Relaxed structures: Fm-3m LiBr(100) on P21/c La2Si2O7(011)

6 cells of LiBr(100) on 1 of La2Si2O7(011), with [001] along [100]; the film is strained by −0.3% and −3.4% in the plane and +1.5% along its normal. The learned potential PET-MAD placed the film on the substrate, for up to three pairs of terminations. DFT then relaxed up to 6 Å on each side of the interface, with the rest of the substrate held and the rest of the film rigid, and the same atoms of each slab alone.

The interface (42 Br, 24 La, 42 Li, 84 O and 24 Si atoms), relaxed in r2SCAN+rVV10:
216
Lattice="5.4243 0 0 -0.0936 15.7818 0 0 0 53.76" pbc="T T F"
La 4.159 8.813 6.71
La 4.361 2.788 6.916
O 2.598 10.458 6.927
O 1.254 2.454 7.143
O -0.059 10.707 7.286
O 0.51 7.665 7.369
O 4.003 0.796 7.529
La 3.93 12.674 7.919
Si 1.398 10.665 8.02
O 2.923 4.249 8.114
O 0.158 4.462 8.186
O 3.037 7.548 8.234
Si 1.486 3.535 8.319
O 5.3 14.545 8.594
Si 1.482 7.847 8.66
O 1.75 12.05 8.752
Si 4.056 15.571 8.776
O 2.789 14.564 8.909
O 1.398 9.43 9.09
La 4.201 5.778 9.561
O 1.453 2.929 9.861
O 0.997 6.945 9.893
O 4.534 12.316 10.006
O 4.272 0.711 10.124
La 1.281 13.653 10.5
O 3.96 10.018 11.08
Si 1.524 3.777 11.248
O 2.748 4.847 11.246
O 3.736 7.356 11.333
Si 4.138 11.605 11.393
O 0.158 4.639 11.527
Si 4.211 0.273 11.675
O -0.082 15.005 12.025
Si 3.972 8.756 12.07
O 2.79 12.223 12.059
O 2.753 15.262 12.101
La 1.401 6.818 12.225
O -0.044 11.924 12.389
O 1.871 2.879 12.539
O 4.497 1.539 12.63
O 5.337 8.669 12.965
O 2.748 8.839 13.173
La 4.075 3.812 13.364
La 1.358 0.878 13.523
La 4.066 13.662 13.797
La 1.349 10.728 13.957
O 2.677 5.701 14.148
O 0.087 5.87 14.355
O 0.927 13.001 14.691
O 3.553 11.661 14.782
O 0.044 2.616 14.931
La 4.023 7.722 15.096
O 2.578 15.059 15.22
O 2.634 2.317 15.262
Si 1.452 5.784 15.251
O -0.011 15.317 15.296
Si 1.214 14.267 15.645
O 5.299 9.881 15.753
Si 1.278 2.92 15.944
Si 3.943 10.743 16.047
O 1.738 7.153 16.051
O 2.71 9.691 16.157
O 1.448 4.509 16.253
La 4.108 0.986 16.736
O 1.217 13.835 17.208
O 0.888 2.108 17.279
O 4.537 7.585 17.322
O 4.113 11.64 17.393
La 1.317 8.707 17.865
O 3.976 5.184 18.348
O 2.715 0.002 18.444
O 3.686 2.54 18.55
Si 1.388 14.732 18.554
Si 4.147 6.773 18.657
O 0.031 15.594 18.848
Si 4.117 11.208 18.956
O 2.79 7.377 19.339
O 5.342 10.158 19.305
Si 3.973 3.909 19.35
O 2.753 10.415 19.381
La 1.401 1.971 19.505
O 5.38 7.077 19.67
O 1.778 13.814 19.819
O 4.404 12.474 19.91
O 5.337 3.823 20.245
O 2.748 3.993 20.453
La 3.982 14.747 20.644
La 1.264 11.813 20.803
La 4.066 8.816 21.077
La 1.349 5.881 21.237
O 2.677 0.854 21.428
O 0.087 1.024 21.636
O 0.927 8.154 21.971
O 3.553 6.814 22.062
O -0.049 13.551 22.211
La 4.023 2.875 22.376
Si 1.45 0.95 22.532
O 2.578 10.213 22.5
O -0.009 10.475 22.531
O 2.538 13.263 22.541
Si 1.206 9.426 22.918
O 5.299 5.053 23.057
Si 1.182 13.857 23.231
O 1.725 2.333 23.304
Si 3.941 5.925 23.337
O 2.727 4.85 23.408
O 1.336 15.452 23.538
La 4.025 11.901 23.978
O 1.13 9.016 24.478
O 4.08 6.868 24.642
O 0.797 13.021 24.557
O 4.549 2.67 24.673
La 1.24 4.05 25.096
O 2.626 10.882 25.677
O 3.497 13.529 25.677
O 3.562 0.42 25.879
Si 1.368 9.849 25.862
Si 4.006 2.028 26.037
Si 4.033 6.401 26.218
O 0.072 10.755 26.244
O 2.58 2.637 26.53
O 5.261 5.366 26.484
O 2.574 5.756 26.491
Si 3.926 14.787 26.585
La 1.452 12.774 26.742
Li 3.887 9.51 26.856
O 1.845 8.853 27.024
O 0.074 14.799 26.951
O 5.155 2.08 27.165
O 4.41 7.663 27.163
La 1.527 0.862 27.641
La 1.124 6.949 27.855
O 2.904 14.688 27.873
Br 2.567 11.838 29.707
Li 3.057 14.295 29.685
Br 5.329 9.058 30.285
Br 0.055 14.785 30.292
Br 5.37 4.137 30.37
Br 2.667 1.55 30.46
Li 0.098 11.517 30.517
Br 2.583 6.586 30.62
Li 2.668 4.101 30.732
Li 5.244 1.559 30.825
Li 5.071 6.691 31.004
Li 5.352 9.306 32.934
Li -0.052 14.565 32.993
Br 5.335 11.95 33.052
Br 2.636 14.547 33.212
Br 5.38 1.438 33.316
Br 2.659 4.029 33.327
Li 5.382 4.076 33.307
Li 2.583 6.797 33.344
Br 2.627 9.359 33.303
Li 2.655 1.354 33.381
Br 5.33 6.677 33.422
Li 2.622 11.923 33.399
Br 2.673 1.424 36.057
Li 5.385 1.424 36.057
Li 2.657 4.055 36.057
Br 5.369 4.055 36.057
Br 2.641 6.685 36.057
Li 5.354 6.685 36.057
Li 2.626 9.315 36.057
Br 5.338 9.315 36.057
Br 2.61 11.945 36.057
Li 5.322 11.945 36.057
Li 2.595 14.576 36.057
Br 5.307 14.576 36.057
Li 2.673 1.424 38.819
Br 5.385 1.424 38.819
Br 2.657 4.055 38.819
Li 5.369 4.055 38.819
Li 2.641 6.685 38.819
Br 5.354 6.685 38.819
Br 2.626 9.315 38.819
Li 5.338 9.315 38.819
Li 2.61 11.945 38.819
Br 5.322 11.945 38.819
Br 2.595 14.576 38.819
Li 5.307 14.576 38.819
Br 2.673 1.424 41.581
Li 5.385 1.424 41.581
Li 2.657 4.055 41.581
Br 5.369 4.055 41.581
Br 2.641 6.685 41.581
Li 5.354 6.685 41.581
Li 2.626 9.315 41.581
Br 5.338 9.315 41.581
Br 2.61 11.945 41.581
Li 5.322 11.945 41.581
Li 2.595 14.576 41.581
Br 5.307 14.576 41.581
Br 5.389 1.416 44.295
Br 2.661 4.046 44.295
Br 5.358 6.677 44.295
Br 2.63 9.307 44.295
Br 5.327 11.937 44.295
Br 2.599 14.567 44.295
Li 2.687 1.421 44.386
Li 5.383 4.051 44.386
Li 2.656 6.681 44.386
Li 5.352 9.312 44.386
Li 2.624 11.942 44.386
Li 5.321 14.572 44.386
Li 5.385 1.429 46.867
Li 2.658 4.06 46.867
Li 5.354 6.69 46.867
Li 2.626 9.32 46.867
Li 5.323 11.951 46.867
Li 2.595 14.581 46.867
Br 2.674 1.426 47.116
Br 5.37 4.056 47.116
Br 2.643 6.687 47.116
Br 5.339 9.317 47.116
Br 2.611 11.947 47.116
Br 5.308 14.578 47.116

The strained slab of Fm-3m LiBr(100) alone (42 Br and 42 Li atoms), relaxed in r2SCAN+rVV10:
84
Lattice="5.4243 0 0 -0.0936 15.7818 0 0 0 30.24" pbc="T T F"
Br 2.675 1.548 6.819
Br 5.373 4.179 6.817
Br 2.646 6.809 6.818
Br 5.341 9.441 6.816
Br 2.615 12.072 6.822
Br 5.311 14.702 6.821
Li 5.361 1.554 7.074
Li 2.654 4.183 7.07
Li 5.369 6.816 7.067
Li 2.632 9.454 7.075
Li 5.326 12.077 7.082
Li 2.601 14.704 7.081
Li 2.669 1.557 9.528
Li 5.368 4.189 9.524
Li 2.643 6.808 9.525
Li 5.349 9.445 9.539
Li 2.61 12.077 9.549
Li 5.304 14.714 9.536
Br 5.385 1.553 9.649
Br 2.656 4.18 9.648
Br 5.356 6.807 9.65
Br 2.629 9.442 9.649
Br 5.321 12.067 9.65
Br 2.594 14.702 9.652
Br 2.672 1.549 12.365
Li 5.384 1.549 12.365
Li 2.656 4.179 12.365
Br 5.368 4.179 12.365
Br 2.64 6.809 12.365
Li 5.353 6.809 12.365
Li 2.625 9.44 12.365
Br 5.337 9.44 12.365
Br 2.609 12.07 12.365
Li 5.321 12.07 12.365
Li 2.594 14.7 12.365
Br 5.306 14.7 12.365
Li 2.672 1.549 15.127
Br 5.384 1.549 15.127
Br 2.656 4.179 15.127
Li 5.368 4.179 15.127
Li 2.64 6.809 15.127
Br 5.353 6.809 15.127
Br 2.625 9.44 15.127
Li 5.337 9.44 15.127
Li 2.609 12.07 15.127
Br 5.321 12.07 15.127
Br 2.594 14.7 15.127
Li 5.306 14.7 15.127
Br 2.672 1.549 17.889
Li 5.384 1.549 17.889
Li 2.656 4.179 17.889
Br 5.368 4.179 17.889
Br 2.64 6.809 17.889
Li 5.353 6.809 17.889
Li 2.625 9.44 17.889
Br 5.337 9.44 17.889
Br 2.609 12.07 17.889
Li 5.321 12.07 17.889
Li 2.594 14.7 17.889
Br 5.306 14.7 17.889
Br 5.388 1.54 20.603
Br 2.66 4.171 20.603
Br 5.357 6.801 20.603
Br 2.629 9.431 20.603
Br 5.326 12.061 20.603
Br 2.598 14.692 20.603
Li 2.686 1.545 20.694
Li 5.382 4.176 20.694
Li 2.655 6.806 20.694
Li 5.351 9.436 20.694
Li 2.623 12.066 20.694
Li 5.32 14.697 20.694
Li 5.384 1.554 23.175
Li 2.657 4.184 23.175
Li 5.353 6.814 23.175
Li 2.625 9.445 23.175
Li 5.322 12.075 23.175
Li 2.594 14.705 23.175
Br 2.673 1.55 23.424
Br 5.369 4.181 23.424
Br 2.642 6.811 23.424
Br 5.338 9.441 23.424
Br 2.61 12.072 23.424
Br 5.307 14.702 23.424
